Relaxed structures from a DFT study of these cases:
- an O vacancy near the interface of amorphous SiO2 on amorphous InGaZnO4 (model 2)
- an O vacancy with added F near the interface of amorphous SiO2 on amorphous InGaZnO4 (model 2)

They can include metastable forms and reference structures, such as a clean host or a free molecule. Learned potentials proposed many of the starting structures, and made any amorphous part.

A periodic cell (FGa20In20O149Si35Zn20, charge +1), relaxed in r2SCAN:
245
Lattice="11 0 0 0 11 0 0 0 26.7144" pbc="T T T"
O 3.445 9.053 0.13
In 0.026 9.191 0.136
Zn 9.243 1.329 0.385
In 8.718 6.325 0.439
Zn 10.808 3.753 0.721
O 6.659 6.851 0.749
O 6.761 9.524 0.844
O 7.453 1.755 0.898
Ga 2.668 10.582 1.138
O 9.837 10.624 1.068
Zn 6.151 0.495 1.195
Zn 2.582 7.556 1.201
O 9.709 7.924 1.43
O 3.893 6.273 1.683
O 4.405 0.029 1.769
Zn 2.48 2.608 1.771
O 1.488 9.268 1.828
O 9.843 2.565 2.023
O 1.164 4.14 2.086
O 1.786 0.907 2.227
O 9.123 5.281 2.169
In 8.338 9.349 2.36
Zn 10.715 0.699 2.545
In 7.906 3.135 2.626
In 5.668 6.576 2.625
Zn 10.636 6.739 2.682
O 3.759 3.421 2.865
O 1.484 6.904 2.934
In 2.803 5.244 3.203
O 7.453 7.536 3.426
Ga 4.661 10.229 3.444
O 6.587 1.913 3.609
O 6.718 4.926 3.587
Ga 1.723 8.632 3.647
O 8.977 10.872 3.586
O 3.611 8.735 3.703
O 6.47 10.102 3.747
In 0.019 3.539 3.756
Ga 8.426 5.816 3.909
Zn 4.783 2.369 4.076
O 0.23 1.597 4.326
Zn 1.995 0.815 4.37
O 9.111 3.986 4.443
O 4.431 6.196 4.424
O 3.944 0.556 4.523
O 9.97 6.671 4.538
Ga 7.38 0.577 4.625
O 0.976 10.001 4.645
O 1.529 4.603 5.067
Zn 6.927 8.541 5.133
Zn 10.133 0.05 5.199
Ga 5.716 5.041 5.325
O 1.817 7.728 5.543
Ga 3.741 7.662 5.48
O 4.528 3.593 5.64
O 8.704 1.278 5.776
O 5.084 8.93 5.965
O 8.353 9.485 6.048
O 6.664 6.634 6.08
Ga 2.725 3.587 6.162
In 0.248 6.275 6.179
O 6.248 0.846 6.315
O 2.374 1.754 6.29
O 7.034 4.142 6.402
In 9.073 3.205 6.476
Ga 1.12 9.412 6.483
In 4.369 10.965 6.54
O 4.004 6.603 7.037
O 0.021 10.892 6.97
O 9.549 5.247 7.147
Zn 6.171 2.622 7.301
Ga 7.732 5.716 7.314
O 2.736 9.796 7.257
Zn 7.929 0.376 7.415
Ga 0.905 1.422 7.43
O 10.879 8.247 7.432
O 10.928 2.974 7.468
Zn 5.603 7.664 7.503
Ga 9.053 8.768 7.552
O 2.771 4.065 7.926
O 8.042 2.26 8.184
O 1.075 6.044 8.207
O 8.179 7.343 8.322
Ga 2.98 5.909 8.372
O 4.429 0.564 8.591
Zn 0.109 4.409 8.778
O 8.396 10.046 8.781
Zn 3.347 2.438 8.852
O 5.388 3.006 9.012
O 5.426 8.694 9.037
O 1.685 1.349 9.097
O 7.178 5.188 9.06
Ga 0.66 7.766 9.232
In 3.547 9.661 9.185
O 2.576 7.698 9.546
O 4.169 5.706 9.811
Ga 8.705 6.122 9.796
Ga 8.596 2.666 9.866
Ga 5.647 4.59 9.919
O 0.503 9.525 10.018
Zn 9.831 10.516 10.038
O 9.954 1.453 10.163
O 9.476 4.345 10.181
O 10.31 7.029 10.223
In 7.022 8.896 10.306
In 5.253 1.29 10.451
Ga 0.69 1.927 10.503
O 3.657 2.579 10.839
O 1.018 3.769 10.773
O 7.338 2.106 11.128
Ga 3.689 7.033 11.124
O 3.492 10.547 11.063
O 7.866 7.07 11.158
O 6.084 10.57 11.311
O 8.714 9.694 11.523
Ga 2.714 3.866 11.63
In 1.563 10.069 11.723
O 5.881 4.683 11.75
Zn 10.55 4.626 11.914
O 5.291 7.818 11.853
O 0.898 1.053 12.088
O 2.95 5.635 12.208
In 9.642 7.898 12.233
O 2.695 8.216 12.273
In 7.607 0.346 12.451
Zn 6.894 3.339 12.692
O 10.759 6.255 12.844
In 6.675 6.362 12.75
In 4.379 9.585 12.763
Zn 1.447 6.995 13.146
O 0.279 9.029 13.263
O 2.556 3.366 13.4
O 6.117 1.79 13.48
O 8.065 4.704 13.508
O 10.329 3.435 13.598
O 8.983 0.721 13.83
O 8.14 7.542 13.807
O 2.425 10.445 13.782
In 0.923 2.052 13.873
In 3.445 5.022 14.225
O 5.59 10.418 14.188
O 5.257 6.165 14.38
Si 1.113 9.811 14.451
Si 9.155 4.067 14.556
Si 5.574 0.933 14.755
O 0.15 0.024 14.979
O 2.151 6.445 15.051
Si 9.51 10.959 15.121
O 4.12 1.45 15.274
Si 8.14 8.082 15.328
O 8.914 9.485 15.293
O 8.265 2.99 15.387
O 4.003 8.191 15.57
O 1.596 2.403 15.724
O 9.818 4.979 15.748
Si 5.273 7.185 15.673
O 1.399 8.86 15.715
O 6.578 8.089 15.786
O 6.584 1.095 16.027
Si 2.495 7.722 16.004
Si 3.117 2.355 16.138
O 3.83 3.928 16.109
Si 7.966 1.818 16.449
O 9.183 0.763 16.476
O 8.877 7.237 16.475
O 5.055 6.171 16.92
Si 9.327 5.811 17.053
Si 4.571 4.705 17.381
O 2.51 7.494 17.589
O 3.099 1.959 17.698
O 8.093 5.067 17.798
O 5.805 3.819 17.857
O 7.938 2.406 17.951
O 10.428 6.103 18.205
O 0.666 0.803 18.44
Si 7.321 3.804 18.428
O 3.495 4.85 18.556
Si 1.947 1.784 18.809
Si 2.486 7.94 19.137
O 1.316 3.194 19.29
O 9.765 9.815 19.31
O 2.913 9.476 19.396
Si 10.786 0.069 19.598
Si 10.774 6.564 19.722
O 1.021 7.582 19.696
O 2.804 1.085 20.006
O 7.333 3.827 20.043
Si 3.705 5.472 20.042
O 3.527 7.061 19.988
O 9.903 1.148 20.451
O 5.217 5.278 20.487
O 9.625 7.444 20.485
Si 2.487 10.584 20.509
O 0.099 5.201 20.563
O 0.893 10.471 20.633
Si 1.216 4.023 20.674
Si 9.236 9.01 20.656
O 2.642 4.736 21.003
O 7.651 9.08 21.048
Si 6.376 4.437 21.181
O 0.94 2.939 21.838
Si 9.41 0.588 21.898
O 9.789 9.961 21.918
O 7.787 0.567 22.039
O 3.123 10.385 21.959
O 5.67 3.285 22.061
O 7.212 5.482 22.068
O 5.615 9.974 22.339
Si 7.207 10.052 22.296
Si 4.314 10.649 22.99
O 10.086 1.495 23.05
O 4.653 1.197 23.272
Si 0.434 2.381 23.252
Si 5.076 2.716 23.433
Si 7.915 5.842 23.444
O 8.562 7.313 23.46
O 9.18 4.872 23.66
O 7.749 9.69 23.801
O 3.763 3.538 23.981
O 1.465 1.471 24.119
O 0.298 3.661 24.221
O 0.509 6.263 24.219
Si 8.761 8.605 24.442
O 3.911 10.009 24.403
Si 10.516 5.01 24.543
O 6.246 2.95 24.575
O 6.833 5.552 24.666
O 2.954 7.55 24.666
O 10.191 9.066 24.931
Si 1.738 6.628 25.234
Si 3.894 8.712 25.346
Si 3.361 3.927 25.508
Si 6.259 4.277 25.498
O 5.443 8.207 25.469
O 2.36 5.167 25.648
Si 1.389 1.508 25.75
O 8.036 8.008 25.821
O 10.072 5.068 26.129
O 4.796 4.353 26.189
O 1.689 0.03 26.308
O 10.988 2.074 26.34
O 2.62 2.619 26.26
O 1.134 7.333 26.553
Si 6.588 8.236 26.589
F 7.319 4.216 26.706

A periodic cell (FGa20In20O149Si35Zn20, charge +1), relaxed in HSE06:
245
Lattice="11 0 0 0 11 0 0 0 26.7144" pbc="T T T"
In 0.04 9.011 0.046
O 6.914 1.394 0.061
In 8.646 6.092 0.105
O 3.503 9.068 0.125
Zn 9.005 1.055 0.176
F 7.11 3.858 0.289
Zn 10.619 3.478 0.636
O 6.748 6.891 0.742
O 6.799 9.458 0.923
Zn 5.859 0.118 0.979
O 9.742 10.462 0.984
Ga 2.518 10.533 1.117
Zn 2.702 7.563 1.232
O 9.756 7.691 1.242
O 9.372 2.333 1.689
Zn 2.252 2.6 1.73
O 4.016 6.256 1.707
O 4.207 0.026 1.815
O 1.434 9.167 1.812
O 0.879 4.083 2.049
O 1.599 0.863 2.147
O 8.985 5.246 2.054
Zn 10.787 6.441 2.342
In 8.509 9.205 2.258
Zn 10.525 0.736 2.443
In 5.777 6.651 2.593
In 7.987 3.378 2.797
O 1.555 6.832 2.921
O 3.473 3.35 2.95
In 2.924 5.291 3.237
O 6.583 2.002 3.387
O 7.518 7.643 3.443
Ga 4.549 10.269 3.495
O 8.921 10.8 3.525
Ga 1.639 8.586 3.647
O 6.791 5.066 3.664
O 3.53 8.765 3.729
Ga 8.522 5.993 3.805
O 6.349 10.183 3.774
In 0.172 3.635 3.941
Zn 4.768 2.408 4.011
O 0.132 1.642 4.207
Zn 1.896 0.825 4.287
O 9.211 4.059 4.426
O 4.489 6.293 4.417
O 10.136 6.668 4.354
O 3.853 0.632 4.522
Ga 7.329 0.65 4.465
O 0.914 10.01 4.615
O 1.598 4.695 5.108
Zn 6.898 8.685 5.136
Zn 10.064 0.085 5.155
Ga 5.754 5.159 5.35
Ga 3.726 7.735 5.471
O 1.795 7.789 5.538
O 8.622 1.363 5.633
O 4.566 3.686 5.559
O 5.043 9.019 5.976
In 0.249 6.381 6.144
O 6.661 6.734 6.128
O 8.342 9.573 6.093
O 6.187 0.959 6.248
O 2.325 1.857 6.246
Ga 2.798 3.651 6.17
In 9.032 3.248 6.443
O 7.055 4.223 6.414
In 4.331 0.061 6.537
Ga 1.101 9.508 6.47
O 0.007 0.003 6.911
O 3.974 6.684 7.028
O 9.56 5.33 7.072
Zn 7.883 0.395 7.307
Zn 6.183 2.687 7.301
Ga 7.753 5.803 7.325
O 2.707 9.893 7.266
Ga 0.892 1.518 7.416
O 10.89 3.052 7.392
O 10.878 8.341 7.432
Zn 5.566 7.744 7.511
Ga 9.053 8.846 7.593
O 2.838 4.146 7.918
O 8.063 2.276 8.146
O 1.063 6.109 8.175
O 8.216 7.399 8.338
Ga 2.971 5.991 8.382
O 4.418 0.633 8.593
Zn 10.982 4.53 8.668
O 8.377 10.125 8.786
Zn 3.337 2.53 8.899
O 5.417 3.079 9.018
O 1.658 1.48 9.084
O 7.191 5.264 9.06
O 5.428 8.766 9.055
Ga 0.656 7.835 9.239
In 3.547 9.719 9.186
O 2.565 7.752 9.537
Ga 8.608 2.7 9.838
O 4.188 5.793 9.81
Ga 8.698 6.196 9.827
Ga 5.659 4.669 9.925
O 0.493 9.586 10.043
O 9.49 4.396 10.136
Zn 9.812 10.576 10.054
O 9.969 1.512 10.172
O 10.306 7.096 10.223
In 7.006 8.968 10.338
In 5.288 1.365 10.425
Ga 0.695 1.991 10.54
O 3.711 2.655 10.863
O 1.044 3.801 10.871
O 7.359 2.158 11.114
O 3.472 10.571 11.063
Ga 3.701 7.079 11.154
O 7.862 7.142 11.184
O 6.083 10.656 11.307
O 8.698 9.744 11.537
Ga 2.738 3.902 11.691
O 5.94 4.762 11.746
In 1.556 10.11 11.749
Zn 10.575 4.665 11.935
O 5.295 7.885 11.884
O 0.924 1.103 12.117
O 3.006 5.67 12.248
In 9.64 7.958 12.258
O 2.694 8.257 12.271
In 7.601 0.402 12.472
Zn 6.923 3.399 12.689
O 10.766 6.319 12.819
In 6.683 6.427 12.787
In 4.368 9.649 12.77
Zn 1.456 7.039 13.174
O 0.293 9.067 13.29
O 6.187 1.844 13.505
O 2.601 3.417 13.458
O 10.341 3.457 13.626
O 8.083 4.728 13.562
O 8.155 7.586 13.838
O 2.432 10.471 13.799
O 8.96 0.69 13.876
In 0.957 2.108 13.907
O 5.593 10.489 14.174
In 3.47 5.073 14.284
O 5.278 6.213 14.419
Si 1.123 9.848 14.482
Si 9.176 4.085 14.599
Si 5.615 0.993 14.77
O 0.158 0.059 15.004
O 2.168 6.497 15.056
Si 9.518 10.967 15.17
O 4.167 1.54 15.253
Si 8.161 8.098 15.372
O 8.978 9.474 15.366
O 8.315 3.013 15.459
O 4.021 8.221 15.617
O 1.651 2.449 15.747
Si 5.297 7.229 15.717
O 1.427 8.898 15.744
O 9.861 5.005 15.765
O 6.594 8.146 15.804
Si 2.513 7.752 16.036
O 6.604 1.137 16.057
Si 3.171 2.408 16.16
O 3.871 3.986 16.179
O 9.185 0.771 16.521
Si 7.985 1.845 16.517
O 8.844 7.208 16.511
O 5.098 6.215 16.961
Si 9.394 5.819 17.088
Si 4.656 4.743 17.443
O 2.528 7.463 17.607
O 3.182 1.952 17.695
O 5.921 3.885 17.866
O 8.243 5.046 17.915
O 7.96 2.409 18.03
O 10.547 6.158 18.167
O 0.755 0.803 18.413
Si 7.396 3.827 18.531
O 3.664 4.841 18.683
Si 2.033 1.772 18.807
Si 2.555 7.912 19.157
O 9.854 9.789 19.236
O 1.431 3.19 19.289
O 2.955 9.459 19.358
Si 10.85 0.058 19.544
Si 10.852 6.55 19.713
O 1.115 7.544 19.756
O 2.889 1.057 19.988
O 3.626 7.073 20.005
O 7.352 3.904 20.142
Si 3.809 5.491 20.166
O 9.925 1.141 20.338
O 9.688 7.435 20.433
O 0.148 5.161 20.513
Si 2.542 10.562 20.477
Si 9.29 8.998 20.578
O 0.947 10.488 20.603
Si 1.285 4.011 20.672
O 5.278 5.342 20.756
O 7.7 9.055 20.947
O 2.678 4.76 21.051
Si 6.455 4.453 21.373
Si 9.39 0.597 21.772
O 1.001 2.894 21.808
O 9.812 9.987 21.816
O 7.77 0.544 21.887
O 3.185 10.324 21.911
O 5.729 3.224 22.134
Si 7.256 10.014 22.205
O 5.671 9.864 22.322
O 7.289 5.353 22.395
O 10.031 1.528 22.922
Si 4.367 10.547 22.956
Si 0.454 2.264 23.175
O 4.728 1.084 23.262
O 9.637 4.979 23.423
O 8.747 7.368 23.385
Si 5.174 2.596 23.482
Si 8.259 5.827 23.59
O 7.866 9.736 23.696
O 1.35 1.195 24.024
O 3.864 3.342 24.126
O 0.471 3.456 24.256
O 0.954 5.995 24.272
O 3.889 9.899 24.346
Si 8.86 8.647 24.364
Si 10.799 4.882 24.51
O 6.365 2.738 24.604
O 3.221 7.345 24.792
O 10.308 9.09 24.844
O 7.675 5.607 25.055
Si 2.065 6.374 25.379
Si 3.984 8.662 25.36
O 5.563 8.315 25.47
Si 1.167 1.257 25.645
Si 3.396 3.505 25.659
O 8.14 8.209 25.794
O 2.765 4.962 25.903
O 10.29 4.924 26.07
O 10.743 1.796 26.192
O 2.321 2.373 26.238
Si 6.25 2.758 26.197
O 1.514 10.808 26.266
O 4.715 3.123 26.583
O 1.328 7.148 26.59
Si 6.714 8.239 26.557

A periodic cell (FGa20In20O150Si35Zn20, charge -1), relaxed in r2SCAN:
246
Lattice="11 0 0 0 11 0 0 0 26.7144" pbc="T T T"
In 8.366 5.739 0.013
In 0.011 9.076 0.069
O 3.543 9.096 0.149
Zn 9.057 1.205 0.239
O 7.013 1.454 0.285
O 7.257 3.947 0.55
Zn 10.758 3.564 0.586
O 6.712 6.886 0.727
O 6.814 9.459 0.916
Zn 5.911 0.136 1.005
O 9.767 10.597 1.004
Ga 2.563 10.562 1.096
Zn 2.677 7.594 1.215
O 9.784 7.888 1.34
Zn 2.398 2.594 1.662
O 3.961 6.271 1.688
O 4.24 0.071 1.813
O 9.589 2.465 1.804
O 1.466 9.215 1.805
O 1.048 4.116 1.993
O 1.654 0.902 2.149
O 9.078 5.368 2.061
Zn 10.714 6.566 2.329
In 8.509 9.265 2.273
Zn 10.595 0.759 2.438
In 7.906 3.453 2.584
In 5.73 6.677 2.581
O 1.49 6.859 2.93
O 3.532 3.345 2.966
In 2.837 5.266 3.177
O 6.614 2.043 3.406
O 7.467 7.665 3.452
Ga 4.561 10.278 3.479
O 8.934 10.853 3.547
O 6.759 5.089 3.636
Ga 1.627 8.611 3.625
In 0.059 3.619 3.749
O 3.532 8.772 3.717
Ga 8.498 6.012 3.808
O 6.363 10.214 3.76
Zn 4.815 2.416 4.018
O 0.171 1.658 4.247
Zn 1.93 0.859 4.25
Ga 7.361 0.688 4.443
O 9.156 4.089 4.389
O 4.437 6.272 4.414
O 10.065 6.756 4.423
O 3.863 0.645 4.505
O 0.923 10.034 4.611
Zn 10.095 0.12 5.143
O 1.534 4.651 5.067
Zn 6.878 8.695 5.11
Ga 5.732 5.153 5.318
Ga 3.71 7.727 5.453
O 1.782 7.791 5.54
O 4.562 3.662 5.597
O 8.636 1.356 5.664
O 5.026 9.025 5.965
Ga 2.758 3.636 6.129
In 0.242 6.337 6.109
O 6.639 6.74 6.126
O 8.299 9.576 6.099
O 6.173 0.971 6.246
O 2.364 1.816 6.29
In 9.036 3.264 6.402
O 7.042 4.232 6.397
In 4.295 0.086 6.524
Ga 1.084 9.487 6.457
O 10.985 10.981 6.925
O 3.957 6.689 7.034
O 9.543 5.318 7.123
Zn 7.86 0.4 7.296
Zn 6.151 2.701 7.262
Ga 7.726 5.802 7.32
O 2.683 9.886 7.266
Ga 0.886 1.494 7.415
O 10.882 3.028 7.416
O 10.856 8.326 7.437
Zn 5.558 7.753 7.484
Ga 9.037 8.842 7.576
O 2.799 4.127 7.893
O 8.039 2.285 8.132
O 1.047 6.097 8.175
Ga 2.954 5.965 8.368
O 8.188 7.408 8.363
O 4.409 0.613 8.599
Zn 10.978 4.512 8.669
O 8.359 10.13 8.783
Zn 3.328 2.515 8.865
O 5.39 3.068 8.994
O 1.661 1.438 9.088
O 7.172 5.247 9.06
O 5.398 8.723 9.057
Ga 0.636 7.812 9.221
In 3.524 9.705 9.181
O 2.549 7.734 9.551
Ga 8.595 2.686 9.816
O 4.14 5.742 9.825
Ga 8.692 6.165 9.823
Ga 5.638 4.646 9.917
O 0.478 9.568 10.026
Zn 9.809 10.568 10.032
O 9.961 1.499 10.166
O 9.479 4.375 10.153
O 10.306 7.061 10.236
In 7.023 8.933 10.289
In 5.277 1.347 10.42
Ga 0.693 1.98 10.53
O 3.683 2.632 10.847
O 1.039 3.797 10.852
O 7.348 2.131 11.101
O 3.452 10.563 11.07
Ga 3.668 7.058 11.151
O 7.851 7.101 11.187
O 6.066 10.608 11.287
O 8.705 9.715 11.516
Ga 2.737 3.898 11.683
O 5.912 4.723 11.744
In 1.53 10.083 11.748
Zn 10.567 4.642 11.927
O 5.269 7.846 11.88
O 0.9 1.079 12.108
O 2.982 5.66 12.275
In 9.63 7.924 12.259
O 2.665 8.236 12.288
In 7.58 0.359 12.457
Zn 6.936 3.377 12.672
In 6.652 6.397 12.789
In 4.355 9.619 12.767
O 10.756 6.278 12.851
Zn 1.449 6.999 13.2
O 0.275 9.04 13.301
O 2.593 3.384 13.445
O 6.167 1.832 13.472
O 10.335 3.42 13.597
O 8.079 4.706 13.554
O 8.121 7.572 13.827
O 2.418 10.457 13.815
O 8.945 0.591 13.87
In 0.952 2.065 13.912
O 5.583 10.477 14.16
In 3.444 5.034 14.328
O 5.253 6.192 14.437
Si 1.113 9.815 14.498
Si 9.182 4.056 14.589
Si 5.596 0.988 14.748
O 0.148 0.032 15.012
O 2.129 6.459 15.109
O 4.147 1.546 15.227
Si 9.506 10.89 15.178
O 8.341 2.959 15.435
Si 8.11 8.047 15.377
O 9.015 9.376 15.412
O 3.969 8.21 15.619
O 9.884 4.981 15.741
Si 5.253 7.223 15.732
O 1.637 2.469 15.751
O 6.532 8.177 15.767
O 1.39 8.866 15.765
O 6.592 1.114 16.025
Si 2.478 7.724 16.091
Si 3.162 2.401 16.171
O 3.858 3.972 16.229
O 9.16 0.702 16.512
Si 7.98 1.804 16.51
O 8.659 7.062 16.504
O 5.024 6.229 16.986
Si 9.401 5.761 17.094
Si 4.716 4.721 17.488
O 3.157 1.857 17.676
O 6.051 3.894 17.684
O 2.515 7.484 17.67
O 7.959 2.317 18.021
O 8.442 4.874 18.019
O 10.575 6.301 18.072
O 0.732 0.696 18.408
Si 7.422 3.745 18.574
Si 1.993 1.698 18.783
O 3.795 4.676 18.783
O 1.34 3.115 19.197
Si 2.586 7.822 19.262
O 9.828 9.747 19.27
O 2.982 9.365 19.545
Si 10.835 0.002 19.583
Si 10.8 6.521 19.676
O 1.147 7.397 19.85
F 6.497 5.772 19.877
O 2.855 1.02 19.977
O 3.703 6.947 20.007
O 7.244 3.58 20.152
O 10.874 5.034 20.347
Si 3.73 5.354 20.276
O 9.927 1.106 20.368
O 9.672 7.415 20.432
Si 1.073 3.956 20.561
Si 9.254 8.964 20.622
O 0.938 10.444 20.648
Si 2.537 10.55 20.569
O 2.345 4.853 20.927
O 7.668 9.026 20.991
Si 6.472 4.636 21.206
O 4.835 4.888 21.291
O 0.87 2.843 21.723
Si 9.368 0.577 21.806
O 7.753 0.518 21.908
O 9.794 9.959 21.85
O 3.17 10.495 22.029
O 7.38 5.627 22.147
Si 7.219 9.999 22.238
O 5.628 9.889 22.33
O 6.263 3.362 22.375
O 10.011 1.491 22.972
Si 4.419 10.702 23.018
Si 0.423 2.274 23.156
O 4.91 1.209 23.267
O 9.622 4.997 23.366
Si 8.255 5.899 23.444
O 8.895 7.413 23.398
Si 5.473 2.713 23.558
O 7.813 9.709 23.733
O 1.38 1.249 24.002
O 4.1 3.441 24.167
O 0.479 3.508 24.19
O 0.948 6.041 24.266
Si 8.883 8.677 24.394
O 3.96 10.045 24.425
Si 10.781 4.925 24.457
O 6.518 2.701 24.831
O 3.198 7.456 24.774
O 7.537 5.633 24.852
O 10.295 9.246 24.866
Si 2.077 6.426 25.36
Si 4.019 8.736 25.363
O 5.589 8.339 25.46
Si 1.239 1.323 25.628
Si 3.536 3.58 25.663
O 8.183 8.16 25.805
O 2.815 5.021 25.86
O 10.239 4.937 26.016
O 10.822 1.881 26.197
O 2.418 2.429 26.199
O 1.566 10.869 26.255
Si 6.378 2.879 26.416
Si 6.752 8.239 26.545
O 1.32 7.176 26.583
O 4.778 3.209 26.693

A periodic cell (FGa20In20O150Si35Zn20, net moment 1 μB), relaxed in r2SCAN:
246
Lattice="11 0 0 0 11 0 0 0 26.7144" pbc="T T T"
O 4.776 3.061 0.025
In 10.925 8.973 0.026
O 7.004 1.435 0.173
In 8.405 5.829 0.158
O 3.378 8.997 0.187
Zn 9.016 1.153 0.266
O 7.231 3.961 0.573
Zn 10.665 3.533 0.684
O 6.688 6.953 0.733
O 6.648 9.493 1.011
O 9.703 10.498 0.975
Zn 5.853 0.247 1.056
Ga 2.453 10.498 1.1
O 9.631 7.727 1.222
Zn 2.555 7.512 1.253
O 3.926 6.272 1.735
O 4.152 0.032 1.786
O 9.501 2.385 1.847
Zn 2.289 2.53 1.766
O 1.32 9.156 1.809
O 0.981 4.065 2.061
O 9.058 5.302 2.144
O 1.56 0.826 2.168
In 8.429 9.213 2.243
Zn 10.653 6.56 2.372
Zn 10.518 0.693 2.473
In 7.856 3.429 2.619
In 5.7 6.675 2.599
O 1.44 6.824 2.945
O 3.505 3.322 2.956
In 2.814 5.239 3.212
O 6.551 1.973 3.344
O 7.449 7.637 3.467
Ga 4.509 10.257 3.455
O 8.898 10.791 3.534
Ga 1.572 8.584 3.646
O 6.719 5.067 3.66
O 3.47 8.762 3.719
In 0.022 3.595 3.836
O 6.308 10.187 3.784
Ga 8.459 5.973 3.879
Zn 4.775 2.392 4.026
Zn 1.877 0.818 4.291
O 0.127 1.624 4.281
Ga 7.317 0.658 4.437
O 9.108 4.067 4.441
O 4.412 6.263 4.432
O 10.036 6.743 4.442
O 3.817 0.624 4.492
O 0.864 10.005 4.631
O 1.515 4.636 5.095
Zn 6.852 8.684 5.125
Zn 10.039 0.073 5.167
Ga 5.695 5.145 5.35
Ga 3.68 7.717 5.462
O 8.595 1.341 5.643
O 4.53 3.644 5.594
O 1.755 7.771 5.551
O 4.996 9.008 5.973
In 0.217 6.329 6.139
O 6.635 6.731 6.136
O 8.287 9.564 6.108
O 6.146 0.963 6.237
Ga 2.736 3.612 6.152
O 2.338 1.793 6.299
In 9.008 3.238 6.438
O 7.005 4.222 6.428
In 4.27 0.075 6.511
Ga 1.055 9.475 6.476
O 3.954 6.664 7.032
O 10.953 10.967 6.95
O 9.527 5.306 7.136
Zn 7.834 0.378 7.293
Zn 6.128 2.676 7.279
Ga 7.71 5.788 7.343
O 2.661 9.879 7.265
Ga 0.867 1.475 7.435
O 10.87 3.015 7.43
Zn 5.541 7.744 7.493
O 10.843 8.311 7.455
Ga 9.023 8.829 7.59
O 2.785 4.107 7.914
O 8.032 2.257 8.139
O 1.054 6.091 8.189
Ga 2.959 5.947 8.373
O 8.18 7.396 8.381
O 4.402 0.615 8.583
Zn 0.01 4.493 8.69
O 8.358 10.124 8.791
Zn 3.325 2.498 8.884
O 5.388 3.055 9.013
O 1.65 1.431 9.106
O 7.191 5.223 9.09
O 5.404 8.731 9.058
Ga 0.656 7.81 9.233
In 3.526 9.708 9.17
O 2.569 7.737 9.547
Ga 8.605 2.69 9.814
O 4.166 5.748 9.812
Ga 8.716 6.158 9.828
Ga 5.646 4.633 9.935
O 0.51 9.57 10.039
Zn 9.837 10.562 10.008
O 9.96 1.496 10.193
O 9.501 4.371 10.159
O 10.327 7.06 10.244
In 7.03 8.923 10.303
In 5.264 1.321 10.428
Ga 0.691 1.994 10.549
O 1.056 3.815 10.842
O 3.688 2.633 10.865
O 7.351 2.145 11.088
Ga 3.712 7.084 11.127
O 3.504 10.599 11.053
O 7.895 7.107 11.198
O 6.109 10.612 11.307
O 8.746 9.72 11.514
Ga 2.751 3.92 11.677
In 1.579 10.127 11.743
O 5.899 4.741 11.769
Zn 10.598 4.664 11.93
O 5.324 7.859 11.856
O 0.935 1.113 12.127
O 3.002 5.697 12.242
In 9.681 7.939 12.256
O 2.727 8.277 12.274
In 7.669 0.39 12.415
Zn 6.924 3.376 12.654
In 4.419 9.644 12.745
In 6.715 6.41 12.789
O 10.811 6.297 12.856
Zn 1.487 7.066 13.189
O 0.335 9.067 13.313
O 6.25 1.803 13.474
O 2.621 3.449 13.457
O 8.107 4.697 13.512
O 10.36 3.395 13.586
O 2.47 10.511 13.797
O 8.975 0.643 13.885
In 1.022 2.096 13.94
O 8.21 7.57 13.854
O 5.617 10.454 14.189
In 3.51 5.125 14.264
O 5.325 6.267 14.428
Si 9.193 4.034 14.55
Si 1.172 9.871 14.49
Si 5.665 0.969 14.744
O 0.205 0.092 15.004
O 2.219 6.544 15.099
O 4.227 1.58 15.19
Si 9.565 10.948 15.179
O 8.318 2.991 15.438
Si 8.234 8.076 15.394
O 9.093 9.433 15.411
O 4.072 8.289 15.616
O 9.905 4.952 15.694
Si 5.35 7.296 15.721
O 1.747 2.484 15.783
O 6.667 8.184 15.818
O 1.476 8.947 15.77
O 6.634 1.102 16.049
Si 3.288 2.472 16.131
O 3.978 4.054 16.137
Si 2.573 7.811 16.072
O 9.229 0.769 16.523
Si 8.006 1.824 16.51
O 8.89 7.137 16.518
Si 9.51 5.752 17.043
O 5.127 6.3 16.978
Si 4.727 4.809 17.435
O 3.426 2.074 17.681
O 2.614 7.584 17.657
O 6.028 3.998 17.842
O 7.958 2.384 18.02
O 8.444 4.982 17.993
O 10.79 6.063 17.988
O 1.071 0.835 18.254
Si 7.474 3.819 18.551
O 3.721 4.856 18.674
Si 2.28 1.82 18.778
O 10.49 9.657 18.77
O 8.027 9.261 18.996
Si 2.621 7.918 19.239
Si 0.081 0.089 19.29
O 1.56 3.163 19.302
Si 10.936 6.445 19.566
O 2.944 9.46 19.57
O 1.204 7.41 19.805
Si 9.42 8.944 19.815
O 9.851 0.998 19.872
O 3.117 1.081 19.955
O 3.744 7.073 20.021
O 9.674 7.359 20.032
O 7.369 3.823 20.164
Si 3.853 5.477 20.177
O 0.118 5.074 20.422
Si 2.597 10.684 20.578
O 0.988 10.785 20.622
Si 1.31 3.992 20.669
O 5.291 5.231 20.805
O 2.67 4.802 21.043
O 9.594 9.793 21.21
Si 9.309 0.423 21.301
F 7.219 8.869 21.303
Si 6.503 4.382 21.423
O 7.693 0.455 21.525
O 0.993 2.918 21.829
O 3.16 10.559 22.057
O 5.822 3.177 22.276
Si 7.165 10.112 22.298
O 7.386 5.327 22.354
O 10.062 1.199 22.495
O 5.62 10.081 22.66
Si 0.224 2.179 23.043
Si 4.263 10.716 23.204
O 8.286 7.635 23.344
O 9.735 5.622 23.487
O 4.632 1.224 23.632
Si 8.173 6.038 23.576
Si 5.251 2.711 23.7
O 8.06 10.082 23.653
O 1.222 1.348 24.035
O 10.601 3.311 23.988
O 3.982 3.571 24.284
O 1.147 5.487 24.376
Si 8.764 8.792 24.368
Si 10.663 4.831 24.505
O 3.682 9.909 24.461
O 6.461 2.86 24.786
O 3.147 7.279 24.846
O 10.297 8.968 24.774
O 7.56 5.693 25.003
Si 3.871 8.626 25.416
Si 2.069 6.227 25.481
O 5.468 8.368 25.494
Si 1.151 1.313 25.664
Si 3.496 3.537 25.828
O 8.033 8.487 25.801
O 10.176 4.866 26.072
O 2.346 2.394 26.235
O 2.875 4.972 26.201
O 1.48 10.839 26.237
O 10.763 1.874 26.267
Si 6.39 2.898 26.411
O 1.209 7.054 26.576
Si 6.639 8.327 26.579
